Relaxed structures from a DFT study of the reaction HCl* → Cl* + H* on Si-terminated tetragonal MoSi2(112) precovered with 14.5 O per nm²

They can include metastable forms and reference structures, such as a clean host or a free molecule. Learned potentials proposed many of the starting structures, and made any amorphous part.

A slab (Mo24O18Si60), relaxed in rev-vdW-DF2 with the first 48 atoms held:
102
Lattice="12.8556 0 0 -3.222 9.6417 0 0 0 25" pbc="T T F"
Si 3.178 3.18 6
Si 9.606 3.18 6
Si -0.039 6.394 6
Si 6.389 6.394 6
Si 3.172 9.608 6
Si 9.6 9.608 6
Si 5.609 2.397 6.673
Si 12.036 2.397 6.673
Si 2.392 5.611 6.673
Si 8.82 5.611 6.673
Si -0.825 8.825 6.673
Si 5.603 8.825 6.673
Mo 1.581 1.583 7.321
Mo 8.009 1.583 7.321
Mo 4.793 4.797 7.321
Mo 11.22 4.797 7.321
Mo 1.576 8.011 7.321
Mo 8.004 8.011 7.321
Si 3.982 0.769 7.968
Si 10.41 0.769 7.968
Si 0.765 3.983 7.968
Si 7.193 3.983 7.968
Si 3.977 7.197 7.968
Si 10.404 7.197 7.968
Si 3.196 3.199 8.641
Si 9.624 3.199 8.641
Si -0.02 6.413 8.641
Si 6.407 6.413 8.641
Si 3.191 9.627 8.641
Si 9.619 9.627 8.641
Mo 5.597 2.385 9.289
Mo 12.024 2.385 9.289
Mo 2.38 5.599 9.289
Mo 8.808 5.599 9.289
Mo -0.836 8.813 9.289
Mo 5.591 8.813 9.289
Si 1.57 1.571 9.937
Si 7.997 1.571 9.937
Si 4.781 4.785 9.937
Si 11.209 4.785 9.937
Si 1.564 7.999 9.937
Si 7.992 7.999 9.937
Si 4 0.787 10.609
Si 10.428 0.787 10.609
Si 0.784 4.001 10.609
Si 7.212 4.001 10.609
Si 3.995 7.215 10.609
Si 10.423 7.215 10.609
Mo 3.197 3.192 11.181
Mo 9.601 3.193 11.225
Mo -0.001 6.411 11.169
Mo 6.404 6.403 11.211
Mo 3.16 9.613 11.24
Mo 9.623 9.636 11.261
Si 8.801 5.604 11.906
Si -0.744 8.763 11.893
Si 2.425 5.525 12.007
Si 5.532 8.801 11.988
Si 5.592 2.363 12.108
Si 11.974 2.397 12.062
Si 1.637 1.769 12.481
Si -1.508 4.895 12.535
Si 4.868 4.886 12.548
Si 1.695 7.914 12.526
Si 8.068 8.035 12.469
Si 8.07 1.647 12.551
Mo -2.386 7.208 13.085
Mo 10.407 0.683 13.226
Mo 3.988 0.819 13.232
Mo 0.801 4.01 13.16
Mo 7.18 4.047 13.168
Mo 3.988 7.193 13.242
O 0.988 8.339 14.038
Si -2.168 9.418 14.089
O 8.987 6.559 14.341
Si 5.665 8.746 14.512
Si 10.108 2.62 14.647
Si 2.208 5.742 14.597
O -0.179 0.737 14.749
O 3.925 2.611 14.783
O 0.472 5.579 14.78
O 9.038 3.887 14.863
O 3.999 9.027 14.886
O 2.475 0.218 15.008
Si 0.037 2.417 15.014
Si 5.57 3.188 14.985
O 5.662 7.083 14.989
Si 5.889 0.447 15.067
Si 2.408 3.336 15.1
Si -1.022 6.406 15.123
Si 6.471 5.571 15.22
Si 9.173 5.467 15.515
Si 0.38 8.751 15.539
O 6.325 1.891 15.738
O 11.396 2.848 15.657
O 2.773 4.781 15.841
O 5.466 4.497 16.01
O 1.331 2.512 16.079
O 10.695 5.612 16.107
O -0.339 7.497 16.23
O 7.764 5.692 16.323
O 1.69 9.369 16.262
